Relaxed structures: bilayer Nb2CSe2

The layers stand free in vacuum.

The bilayer (2 C, 4 Nb and 4 Se atoms), relaxed in r2SCAN+rVV10:
10
Lattice="3.3238 0 0 -1.6619 2.8785 0 0 0 29.16" pbc="T T F"
Se 0 1.919 7.067
Nb 1.662 0.959 8.854
C 0 0 10.013
Nb 0 1.919 11.176
Se 1.662 0.959 12.961
Se 0 0 16.199
Nb 0 1.919 17.984
C 1.662 0.959 19.147
Nb 0 0 20.306
Se 0 1.919 22.093

One layer alone (1 C, 2 Nb and 2 Se atoms), relaxed in r2SCAN+rVV10:
5
Lattice="3.3238 0 0 -1.6619 2.8785 0 0 0 29.16" pbc="T T F"
Se 0 0 16.198
Nb 0 1.919 17.984
C 1.662 0.959 19.146
Nb 0 0 20.307
Se 0 1.919 22.094
